Relaxed surfaces of YRu2O6 (P-31m)

Miller indices refer to the conventional cell with roughly a = 5.2 Å, c = 4.8 Å. A slab's termination, or an adsorbate's site, needn't be the most stable one. Unless it was free, the lattice is the bulk crystal's, which may come from another functional.

A (0001) slab (48 O, 16 Ru and 8 Y atoms), relaxed in r2SCAN:
72
Lattice="5.1466 0 0 0 8.9141 0 0 0 34.6933" pbc="T T F"
O 3.012 0 8.826
O 1.043 1.835 8.834
O 1.043 7.079 8.834
O 3.613 2.769 9.06
O 0.612 4.457 9.057
O 3.613 6.145 9.06
Y 5.134 0 9.152
Ru 2.545 1.568 9.999
Ru 2.545 7.346 9.999
Ru 0.026 3.044 10.068
Ru 0.026 5.87 10.068
O 1.552 0 10.903
O 4.247 1.362 10.973
O 4.247 7.553 10.973
O 1.686 2.847 11.194
O 4.405 4.457 11.245
O 1.686 6.068 11.194
Y 2.57 4.457 12.515
Y 0.001 0 12.596
O 3.276 0 13.873
O 0.913 1.598 13.89
O 3.487 2.859 13.896
O 0.746 4.457 13.927
O 3.487 6.056 13.896
O 0.913 7.316 13.89
Ru 2.565 1.493 14.945
Ru 2.565 7.421 14.945
Ru 5.144 2.975 14.979
Ru 5.144 5.939 14.979
O 1.828 0 16.006
O 4.23 1.583 16.009
O 1.654 2.869 16.036
O 4.394 4.457 16.028
O 1.654 6.045 16.036
O 4.23 7.332 16.009
Y 0.011 0 17.377
Y 2.555 4.457 17.39
O 3.318 0 18.738
O 0.913 1.589 18.731
O 0.913 7.325 18.731
O 3.483 2.874 18.758
O 0.738 4.457 18.761
O 3.483 6.04 18.758
Ru 2.569 1.483 19.788
Ru 0.001 2.964 19.822
Ru 0.001 5.95 19.822
Ru 2.569 7.432 19.788
O 1.82 0 20.839
O 4.226 1.598 20.87
O 1.654 2.86 20.877
O 4.437 4.457 20.894
O 1.654 6.055 20.877
O 4.226 7.316 20.87
Y 2.565 4.457 22.173
Y 5.143 0 22.252
O 3.307 0 23.524
O 0.881 1.611 23.572
O 0.881 7.303 23.572
O 3.467 3.096 23.795
O 3.467 5.818 23.795
O 1.015 4.457 23.865
Ru 2.54 1.414 24.699
Ru 2.54 7.5 24.699
Ru 0.023 2.888 24.768
Ru 0.023 6.026 24.768
Y 2.58 4.457 25.616
O 1.954 0 25.71
O 4.101 1.687 25.706
O 4.101 7.227 25.706
O 1.524 2.622 25.935
O 4.701 4.457 25.94
O 1.524 6.292 25.935

A (0001) slab (24 O, 8 Ru and 4 Y atoms, net moment 3.8 μB), relaxed in r2SCAN with the first 18 atoms held:
36
Lattice="5.1466 0 0 -2.5733 4.4571 0 0 0 33.328" pbc="T T F"
O 3.317 0 12.498
O 0.915 1.584 12.498
O -1.659 2.873 12.498
Ru 2.573 1.486 13.557
Ru 0 2.971 13.557
O 1.83 0 14.616
O -0.915 1.584 14.616
O 1.659 2.873 14.616
Y 0 0 15.981
O 3.317 0 17.347
O 0.915 1.584 17.347
O -1.659 2.873 17.347
Ru 2.573 1.486 18.406
Ru 0 2.971 18.406
O 1.83 0 19.464
O -0.915 1.584 19.464
O 1.659 2.873 19.464
Y 0 0 20.83
O 3.158 0 7.76
O 0.994 1.722 7.76
O -1.579 2.735 7.76
Ru 2.573 1.486 8.685
Ru 0 2.971 8.685
O 1.892 0 9.824
O -0.946 1.639 9.824
O 1.627 2.818 9.824
Y 0 0 11.05
O 3.57 0 22.464
O 0.788 1.366 22.464
O -1.785 3.091 22.464
Ru 2.573 1.486 23.434
Ru 0 2.971 23.434
Y 0 0 24.273
O 2.119 0 24.642
O -1.06 1.835 24.642
O 1.514 2.622 24.642

A (10-11) slab (48 O, 16 Ru and 8 Y atoms), relaxed in r2SCAN:
72
Lattice="5.1466 0 0 0 13.1715 0 0 0 27.5253" pbc="T T F"
O 3.463 2.407 7.564
O 0.889 8.993 7.564
O 4.194 5.099 8.003
O 1.621 11.685 8.003
Ru 4.838 3.469 8.486
Ru 2.264 10.055 8.486
O 0.819 1.775 8.567
O 3.392 8.36 8.567
O 1.499 4.196 8.829
O 4.072 10.782 8.829
Y 2.594 6.272 9.028
Y 0.021 12.858 9.028
Ru 2.556 2.522 9.205
Ru 5.129 9.108 9.205
O 3.275 0.694 9.747
O 0.702 7.28 9.747
O 4.131 3.408 10.2
O 1.557 9.994 10.2
O 3.439 6.268 11.001
O 0.865 12.854 11.001
O 1.788 2.301 11.062
O 4.362 8.887 11.062
Ru 2.549 0.56 11.542
Ru 5.122 7.146 11.542
O 0.868 5.434 11.932
O 3.442 12.02 11.932
Y 0.104 3.267 12.217
Y 2.678 9.853 12.217
O 4.178 1.274 12.356
O 1.605 7.86 12.356
Ru 2.533 6.127 12.806
Ru 5.106 12.713 12.806
O 3.384 4.378 12.949
O 0.811 10.963 12.949
O 1.601 0.582 13.277
O 4.174 7.167 13.277
O 0.972 3.54 14.249
O 3.545 10.126 14.249
O 1.762 6.33 14.576
O 4.336 12.916 14.576
Ru 2.614 4.581 14.719
Ru 0.041 11.167 14.719
O 3.542 2.848 15.169
O 0.968 9.434 15.169
Y 2.469 0.855 15.308
Y 5.042 7.44 15.308
O 4.278 5.274 15.593
O 1.705 11.86 15.593
Ru 0.024 3.562 15.983
Ru 2.598 10.148 15.983
O 0.785 1.821 16.463
O 1.708 4.44 16.525
O 3.358 8.407 16.463
O 4.281 11.025 16.525
O 3.59 0.714 17.325
O 1.016 7.3 17.325
O 4.445 3.428 17.779
O 1.871 10.014 17.778
Ru 0.018 1.6 18.32
Ru 2.591 8.186 18.32
Y 2.552 4.435 18.497
Y 5.126 11.021 18.497
O 3.647 6.512 18.696
O 1.074 13.098 18.696
Ru 2.882 0.653 19.04
O 1.754 2.347 18.959
Ru 0.309 7.239 19.04
O 4.327 8.933 18.959
O 0.952 5.609 19.523
O 3.525 12.195 19.523
O 4.257 1.715 19.961
O 1.684 8.301 19.961

A (11-22) slab (72 O, 24 Ru and 12 Y atoms), relaxed in r2SCAN:
108
Lattice="8.9141 0 0 0 14.1412 0 0 0 24.6441" pbc="T T F"
O 0 2.823 7.005
O 0 9.894 7.005
O 2.201 1.776 7.843
O 6.713 1.776 7.843
O 2.201 8.847 7.843
O 6.714 8.847 7.843
O 2.71 4.71 7.941
O 6.204 4.71 7.941
O 2.71 11.78 7.941
O 6.204 11.78 7.941
Ru 1.37 3.568 8.08
Ru 7.544 3.568 8.08
O 0 5.16 8.063
Ru 1.37 10.639 8.08
Ru 7.544 10.639 8.08
O 0 12.231 8.063
Y 0 0.206 8.19
Y 0 7.277 8.19
O 4.457 0.303 9.267
O 4.457 7.374 9.267
Y 4.457 5.097 9.43
Y 4.457 12.167 9.43
Ru 2.911 1.517 9.611
Ru 6.003 1.517 9.611
Ru 2.911 8.588 9.611
Ru 6.003 8.588 9.611
O 1.542 0.108 9.685
O 7.372 0.108 9.685
O 4.457 2.798 9.692
O 1.542 7.179 9.685
O 7.372 7.179 9.685
O 4.457 9.869 9.692
O 1.477 2.917 9.85
O 7.437 2.917 9.85
O 1.477 9.987 9.85
O 7.437 9.987 9.85
O 2.903 5.337 11.086
O 6.011 5.337 11.086
O 2.903 12.408 11.087
O 6.011 12.408 11.087
O 0 5.435 11.418
O 0 12.506 11.418
O 2.889 1.083 11.557
O 6.025 1.083 11.557
Y 0 3.127 11.638
Ru 1.537 6.663 11.62
Ru 7.377 6.663 11.62
O 2.889 8.153 11.557
O 6.025 8.153 11.557
Y 0 10.197 11.638
Ru 1.537 13.734 11.62
Ru 7.377 13.734 11.62
O 0 0.864 11.789
O 0 7.934 11.789
O 4.457 3.912 12.855
O 4.457 10.983 12.855
Y 4.457 1.649 13.006
Ru 2.92 5.184 13.024
Ru 5.994 5.184 13.024
Y 4.457 8.72 13.006
Ru 2.92 12.254 13.024
Ru 5.994 12.254 13.024
O 1.568 3.693 13.087
O 7.346 3.693 13.087
O 1.568 10.764 13.087
O 7.346 10.764 13.087
O 4.457 6.412 13.226
O 4.457 13.482 13.226
O 1.554 6.509 13.558
O 7.36 6.509 13.558
O 1.554 13.58 13.558
O 7.36 13.58 13.558
O 2.98 1.859 14.794
O 5.934 1.859 14.794
O 2.98 8.93 14.794
O 5.934 8.93 14.794
O 0 1.978 14.952
Ru 1.546 3.259 15.033
Ru 7.368 3.259 15.033
O 2.915 4.668 14.959
O 5.999 4.668 14.959
O 0 9.049 14.952
Ru 1.546 10.329 15.033
Ru 7.368 10.329 15.033
O 2.915 11.738 14.959
O 5.999 11.738 14.959
Y 0 6.75 15.214
Y 0 13.821 15.214
O 0 4.473 15.377
O 0 11.544 15.377
Y 4.457 4.57 16.454
Y 4.457 11.641 16.454
Ru 3.087 1.208 16.565
Ru 5.827 1.208 16.565
O 4.457 6.686 16.581
Ru 3.087 8.279 16.564
Ru 5.827 8.279 16.564
O 4.457 13.757 16.581
O 1.747 0.067 16.703
O 7.167 0.067 16.703
O 1.747 7.137 16.703
O 7.167 7.137 16.703
O 2.256 3 16.801
O 6.658 3 16.801
O 2.256 10.071 16.801
O 6.658 10.071 16.801
O 4.457 1.953 17.639
O 4.457 9.024 17.639

A (10-12) slab (60 O, 20 Ru and 10 Y atoms), relaxed in r2SCAN with the first 34 atoms held:
90
Lattice="5.1466 0 0 0 20.2946 0 0 0 25.6786" pbc="T T F"
O 1.659 6.971 10.883
O 1.659 17.119 10.883
O 0.915 2.044 11.152
O 0.915 12.192 11.152
Ru 0 3.769 11.42
Ru 0 13.916 11.42
O 4.403 5.58 11.64
O 4.403 15.727 11.64
O 3.317 0.652 11.909
O 3.317 10.8 11.909
Ru 2.573 2.463 12.129
Ru 2.573 12.611 12.129
O 1.659 4.188 12.397
O 1.659 14.335 12.397
O 0.915 9.408 12.666
O 0.915 19.555 12.666
Y 2.573 6.232 12.839
Y 2.573 16.379 12.839
O 4.232 3.056 13.012
O 4.232 13.203 13.012
O 3.488 8.276 13.282
O 3.488 18.423 13.282
Ru 2.573 10 13.549
Ru 2.573 20.148 13.549
O 1.83 1.664 13.769
O 1.83 11.811 13.769
O 0.744 6.884 14.039
O 0.744 17.032 14.039
Ru 0 8.695 14.259
Ru 0 18.843 14.259
O 4.232 0.272 14.527
O 4.232 10.42 14.527
O 3.488 5.492 14.796
O 3.488 15.64 14.796
O 2.839 8.833 7.553
O 2.838 18.98 7.553
O 2.177 1.971 7.796
O 2.177 12.118 7.796
Ru 2.901 0.403 8.267
Ru 2.901 10.55 8.267
O 0.951 7.051 8.437
O 0.952 17.199 8.437
O 4.557 0.685 8.742
O 4.557 10.832 8.742
Y 2.534 4.007 8.834
Y 2.534 14.154 8.834
O 3.503 5.999 8.929
O 3.503 16.147 8.929
Ru 2.551 7.791 9.231
Ru 2.551 17.938 9.231
O 1.875 9.615 9.588
O 1.875 19.763 9.588
O 0.673 4.55 9.668
O 0.673 14.698 9.668
Ru 0.002 16.582 9.95
Ru 0.002 6.435 9.95
O 4.249 8.155 10.201
O 4.249 18.303 10.202
O 3.502 3.141 10.481
O 3.502 13.288 10.481
Y 0.013 10.128 10.81
Y 0.013 20.275 10.81
Y 5.134 2.336 14.869
Y 5.134 12.483 14.869
O 1.645 9.323 15.198
O 1.645 19.47 15.198
O 0.897 4.309 15.477
O 0.897 14.456 15.477
Ru 5.144 6.029 15.729
Ru 5.144 16.176 15.729
O 4.474 7.914 16.011
O 4.474 18.061 16.011
O 3.272 2.848 16.09
O 3.272 12.996 16.09
Ru 2.596 4.673 16.448
Ru 2.596 14.82 16.447
O 1.644 6.464 16.75
O 1.644 16.612 16.75
Y 2.613 8.457 16.845
Y 2.613 18.604 16.845
O 0.59 1.632 16.937
O 0.59 11.779 16.937
O 4.195 5.413 17.242
O 4.195 15.56 17.242
Ru 2.245 1.914 17.411
Ru 2.245 12.061 17.411
O 2.97 0.345 17.882
O 2.97 10.493 17.882
O 2.308 3.631 18.125
O 2.308 13.778 18.125
